Relaxed structures from a DFT study of C at the Σ9 (114)[1-10] symmetric tilt grain boundary in bcc W

They can include metastable forms and reference structures, such as a clean host or a free molecule. Learned potentials proposed many of the starting structures, and made any amorphous part.

A slab (CW135), relaxed in r2SCAN with the first 16 atoms held:
136
Lattice="8.9633 0 0 0 9.507 0 0 0 37.62" pbc="T T F"
W 1.118 1.803 18.178
W 5.6 1.803 18.178
W 3.359 6.556 18.178
W 7.84 6.556 18.178
W 3.359 2.422 19.539
W 7.84 2.422 19.539
W 1.118 7.175 19.539
W 5.6 7.175 19.539
W 1.118 4.515 19.801
W 5.6 4.515 19.801
W 3.359 9.269 19.801
W 7.84 9.269 19.801
W 1.118 1.886 20.932
W 5.6 1.886 20.932
W 3.359 6.64 20.932
W 7.84 6.64 20.932
W 3.35 2.369 6.505
W 7.832 2.369 6.505
W 1.109 7.121 6.505
W 5.591 7.121 6.505
W 1.112 0.127 7.159
W 5.594 0.127 7.159
W 3.353 4.881 7.159
W 7.835 4.881 7.159
W 1.114 2.857 7.776
W 5.595 2.857 7.776
W 3.355 7.611 7.776
W 7.836 7.611 7.776
W 3.354 0.754 8.511
W 7.836 0.754 8.51
W 1.114 5.508 8.511
W 5.595 5.508 8.511
W 3.356 3.424 9.323
W 7.837 3.424 9.323
W 1.115 8.177 9.323
W 5.596 8.177 9.323
W 1.114 1.3 10.057
W 5.596 1.3 10.057
W 3.355 6.054 10.057
W 7.836 6.054 10.057
W 1.115 3.927 10.799
W 5.596 3.927 10.799
W 3.356 8.681 10.799
W 7.837 8.681 10.799
W 3.355 1.804 11.534
W 7.837 1.804 11.534
W 1.114 6.558 11.534
W 5.596 6.558 11.534
W 3.356 4.452 12.291
W 7.837 4.452 12.291
W 1.115 9.206 12.291
W 5.597 9.205 12.291
W 1.116 2.344 13.045
W 5.598 2.344 13.045
W 3.357 7.097 13.045
W 7.839 7.097 13.045
W 3.357 0.229 13.773
W 7.839 0.229 13.773
W 1.117 4.982 13.773
W 5.598 4.982 13.773
W 3.357 2.862 14.521
W 7.839 2.862 14.521
W 1.116 7.616 14.521
W 5.598 7.616 14.521
W 1.116 0.737 15.263
W 5.597 0.737 15.263
W 3.357 5.491 15.263
W 7.838 5.491 15.262
W 1.116 3.4 16.028
W 5.598 3.4 16.029
W 3.357 8.154 16.029
W 7.838 8.153 16.029
W 3.357 1.265 16.786
W 7.839 1.264 16.787
W 1.116 6.018 16.786
W 5.598 6.018 16.786
W 3.358 3.977 17.466
W 7.841 3.977 17.466
W 1.118 8.73 17.467
W 5.6 8.73 17.466
W 3.359 4.044 21.601
W 7.841 4.044 21.601
W 1.119 8.799 21.6
W 5.6 8.798 21.602
W 3.359 1.349 22.344
W 7.839 1.349 22.344
W 1.118 6.106 22.341
W 5.599 6.103 22.343
W 1.118 3.485 23.084
W 5.599 3.483 23.082
W 3.359 8.241 23.084
W 7.84 8.24 23.084
W 3.362 5.58 23.849
W 7.838 5.58 23.849
W 1.118 0.823 23.851
W 5.6 0.825 23.854
W 3.363 2.946 24.573
W 7.837 2.946 24.573
W 1.118 7.706 24.57
W 5.6 7.705 24.575
W 3.356 0.309 25.328
W 7.843 0.309 25.328
W 1.118 5.07 25.306
W 5.6 5.062 25.32
W 1.118 2.41 26.067
W 5.599 2.417 26.076
W 3.357 7.176 26.069
W 7.841 7.176 26.069
W 3.37 4.538 26.808
W 7.829 4.538 26.808
W 1.118 9.308 26.843
W 5.599 9.285 26.824
W 1.117 6.689 27.549
W 3.351 1.921 27.581
W 7.848 1.922 27.581
W 5.598 6.658 27.559
W 1.118 4.06 28.175
W 5.6 4.02 28.3
W 3.356 8.789 28.3
W 7.843 8.789 28.3
W 5.598 1.366 29.095
W 3.345 6.098 29.101
W 7.854 6.099 29.101
W 1.117 1.411 29.197
W 5.598 8.187 29.844
W 3.287 3.429 29.857
W 7.91 3.426 29.858
W 1.118 8.203 29.857
C 1.116 3.34 30.28
W 1.116 5.428 30.39
W 5.597 5.445 30.446
W 3.412 0.677 30.46
W 7.783 0.676 30.46
W 5.595 2.951 31.105
W 3.359 7.691 31.112
W 7.836 7.688 31.11

A slab (CW136), relaxed in r2SCAN with the first 16 atoms held:
137
Lattice="8.9633 0 0 0 9.507 0 0 0 37.62" pbc="T T F"
W 1.118 1.803 18.178
W 5.6 1.803 18.178
W 3.359 6.556 18.178
W 7.84 6.556 18.178
W 3.359 2.422 19.539
W 7.84 2.422 19.539
W 1.118 7.175 19.539
W 5.6 7.175 19.539
W 1.118 4.515 19.801
W 5.6 4.515 19.801
W 3.359 9.269 19.801
W 7.84 9.269 19.801
W 1.118 1.886 20.932
W 5.6 1.886 20.932
W 3.359 6.64 20.932
W 7.84 6.64 20.932
C 1.107 1.846 5.971
W 3.128 2.313 6.431
W 8.049 2.311 6.43
W 1.104 7.105 6.493
W 5.59 7.154 6.508
W 1.109 0.128 7.116
W 5.591 0.187 7.144
W 3.354 4.847 7.166
W 7.827 4.847 7.165
W 5.591 2.861 7.723
W 3.346 7.607 7.776
W 7.837 7.609 7.777
W 1.108 2.925 7.885
W 3.347 0.747 8.51
W 7.837 0.747 8.512
W 1.11 5.544 8.525
W 5.592 5.511 8.491
W 3.377 3.422 9.313
W 7.808 3.423 9.313
W 1.111 8.162 9.346
W 5.593 8.186 9.316
W 5.592 1.304 10.045
W 1.11 1.285 10.06
W 3.36 6.056 10.053
W 7.824 6.055 10.054
W 1.112 3.93 10.809
W 5.593 3.927 10.795
W 3.352 8.679 10.798
W 7.834 8.678 10.798
W 3.354 1.802 11.533
W 7.831 1.802 11.533
W 1.111 6.561 11.537
W 5.592 6.562 11.528
W 3.352 4.453 12.285
W 7.835 4.453 12.284
W 1.112 9.203 12.301
W 5.593 9.209 12.286
W 1.113 2.343 13.045
W 5.594 2.345 13.043
W 3.355 7.098 13.044
W 7.834 7.098 13.044
W 3.355 0.229 13.773
W 7.835 0.229 13.773
W 1.114 4.981 13.779
W 5.595 4.982 13.774
W 3.354 2.862 14.519
W 7.836 2.863 14.52
W 1.113 7.615 14.522
W 5.595 7.617 14.52
W 1.114 0.738 15.265
W 5.595 0.738 15.262
W 3.357 5.491 15.261
W 7.834 5.491 15.261
W 1.114 3.401 16.028
W 5.596 3.401 16.027
W 3.356 8.154 16.029
W 7.835 8.154 16.029
W 3.356 1.265 16.785
W 7.837 1.265 16.786
W 1.114 6.019 16.79
W 5.596 6.018 16.786
W 3.357 3.976 17.464
W 7.838 3.977 17.464
W 1.116 8.731 17.468
W 5.597 8.731 17.468
W 3.359 4.044 21.601
W 7.84 4.044 21.601
W 1.118 8.797 21.601
W 5.599 8.797 21.601
W 3.358 1.349 22.343
W 7.84 1.349 22.343
W 1.117 6.102 22.344
W 5.599 6.102 22.344
W 1.117 3.484 23.084
W 5.599 3.484 23.084
W 3.358 8.238 23.084
W 7.839 8.238 23.084
W 1.118 0.824 23.851
W 5.599 0.824 23.851
W 3.359 5.577 23.851
W 7.84 5.577 23.851
W 3.358 2.948 24.574
W 7.84 2.948 24.574
W 1.118 7.701 24.574
W 5.599 7.701 24.574
W 3.358 0.307 25.321
W 7.839 0.307 25.321
W 1.117 5.061 25.321
W 5.599 5.061 25.321
W 1.116 2.419 26.072
W 5.598 2.419 26.072
W 3.357 7.172 26.072
W 7.839 7.172 26.072
W 3.357 4.536 26.822
W 7.839 4.536 26.822
W 1.116 9.289 26.822
W 5.598 9.289 26.822
W 3.357 1.911 27.557
W 7.838 1.911 27.557
W 1.116 6.665 27.557
W 5.597 6.665 27.557
W 1.117 4.036 28.291
W 5.598 4.036 28.291
W 3.358 8.789 28.29
W 7.839 8.789 28.29
W 1.116 1.365 29.101
W 5.597 1.365 29.102
W 3.357 6.119 29.101
W 7.838 6.119 29.101
W 3.357 3.466 29.841
W 7.839 3.466 29.841
W 1.116 8.219 29.841
W 5.598 8.219 29.841
W 3.355 0.737 30.454
W 7.836 0.737 30.454
W 1.114 5.491 30.454
W 5.596 5.491 30.454
W 1.114 2.98 31.11
W 5.595 2.98 31.11
W 3.355 7.734 31.11
W 7.836 7.734 31.11

A slab (CW136), relaxed in r2SCAN with the first 16 atoms held:
137
Lattice="8.9633 0 0 0 9.507 0 0 0 37.62" pbc="T T F"
W 1.118 1.803 18.178
W 5.6 1.803 18.178
W 3.359 6.556 18.178
W 7.84 6.556 18.178
W 3.359 2.422 19.539
W 7.84 2.422 19.539
W 1.118 7.175 19.539
W 5.6 7.175 19.539
W 1.118 4.515 19.801
W 5.6 4.515 19.801
W 3.359 9.269 19.801
W 7.84 9.269 19.801
W 1.118 1.886 20.932
W 5.6 1.886 20.932
W 3.359 6.64 20.932
W 7.84 6.64 20.932
W 3.353 2.182 6.534
W 7.833 2.311 6.489
W 1.032 7.048 6.495
W 5.671 7.046 6.492
C 3.355 0.06 6.572
W 1.238 0.115 7.081
W 5.472 0.117 7.081
W 7.835 4.877 7.133
W 3.353 4.898 7.153
W 3.356 7.626 7.716
W 1.101 2.838 7.772
W 5.608 2.839 7.773
W 7.835 7.622 7.783
W 7.836 0.756 8.506
W 1.118 5.501 8.51
W 5.592 5.502 8.51
W 3.355 0.79 8.684
W 3.357 3.436 9.307
W 7.839 3.423 9.307
W 1.124 8.173 9.304
W 5.588 8.174 9.302
W 7.836 6.048 10.048
W 1.099 1.295 10.055
W 5.613 1.296 10.055
W 3.356 6.051 10.055
W 1.112 3.925 10.795
W 5.6 3.925 10.795
W 3.356 8.661 10.814
W 7.838 8.678 10.789
W 7.837 1.806 11.538
W 1.113 6.557 11.529
W 5.598 6.557 11.528
W 3.356 1.813 11.56
W 3.356 4.458 12.286
W 7.838 4.451 12.29
W 1.113 9.202 12.29
W 5.6 9.202 12.289
W 1.115 2.344 13.042
W 5.598 2.343 13.043
W 3.357 7.097 13.046
W 7.839 7.097 13.037
W 3.357 0.228 13.778
W 7.839 0.229 13.777
W 1.117 4.983 13.772
W 5.598 4.982 13.772
W 3.357 2.865 14.527
W 7.839 2.864 14.524
W 1.115 7.615 14.521
W 5.598 7.615 14.521
W 1.116 0.738 15.262
W 5.598 0.738 15.262
W 3.356 5.49 15.263
W 7.838 5.492 15.261
W 1.115 3.4 16.029
W 5.599 3.401 16.029
W 3.357 8.154 16.03
W 7.838 8.154 16.027
W 3.357 1.266 16.786
W 7.838 1.265 16.788
W 1.116 6.019 16.787
W 5.599 6.019 16.786
W 3.359 3.978 17.47
W 7.84 3.978 17.467
W 1.118 8.73 17.467
W 5.599 8.73 17.467
W 3.359 4.044 21.601
W 7.84 4.044 21.601
W 1.118 8.798 21.601
W 5.6 8.798 21.601
W 3.358 1.349 22.344
W 7.839 1.349 22.344
W 1.117 6.103 22.344
W 5.599 6.103 22.344
W 1.117 3.485 23.084
W 5.599 3.485 23.084
W 3.358 8.239 23.084
W 7.84 8.238 23.084
W 1.118 0.825 23.851
W 5.599 0.825 23.851
W 3.359 5.578 23.851
W 7.84 5.578 23.851
W 3.358 2.948 24.574
W 7.84 2.948 24.574
W 1.118 7.702 24.574
W 5.599 7.702 24.574
W 3.358 0.308 25.321
W 7.839 0.308 25.321
W 1.117 5.062 25.321
W 5.599 5.062 25.321
W 1.116 2.42 26.072
W 5.598 2.42 26.072
W 3.357 7.173 26.072
W 7.839 7.174 26.072
W 3.357 4.537 26.822
W 7.839 4.537 26.822
W 1.116 9.291 26.822
W 5.598 9.291 26.822
W 3.357 1.913 27.557
W 7.838 1.912 27.557
W 1.116 6.666 27.557
W 5.597 6.666 27.557
W 1.117 4.037 28.291
W 5.598 4.037 28.291
W 3.358 8.791 28.291
W 7.839 8.791 28.291
W 1.116 1.366 29.102
W 5.597 1.366 29.102
W 3.357 6.12 29.102
W 7.838 6.12 29.102
W 3.357 3.467 29.841
W 7.839 3.467 29.841
W 1.116 8.221 29.841
W 5.598 8.221 29.841
W 3.355 0.738 30.455
W 7.836 0.739 30.455
W 1.114 5.492 30.455
W 5.596 5.492 30.455
W 1.114 2.982 31.11
W 5.595 2.982 31.11
W 3.355 7.735 31.11
W 7.836 7.735 31.11
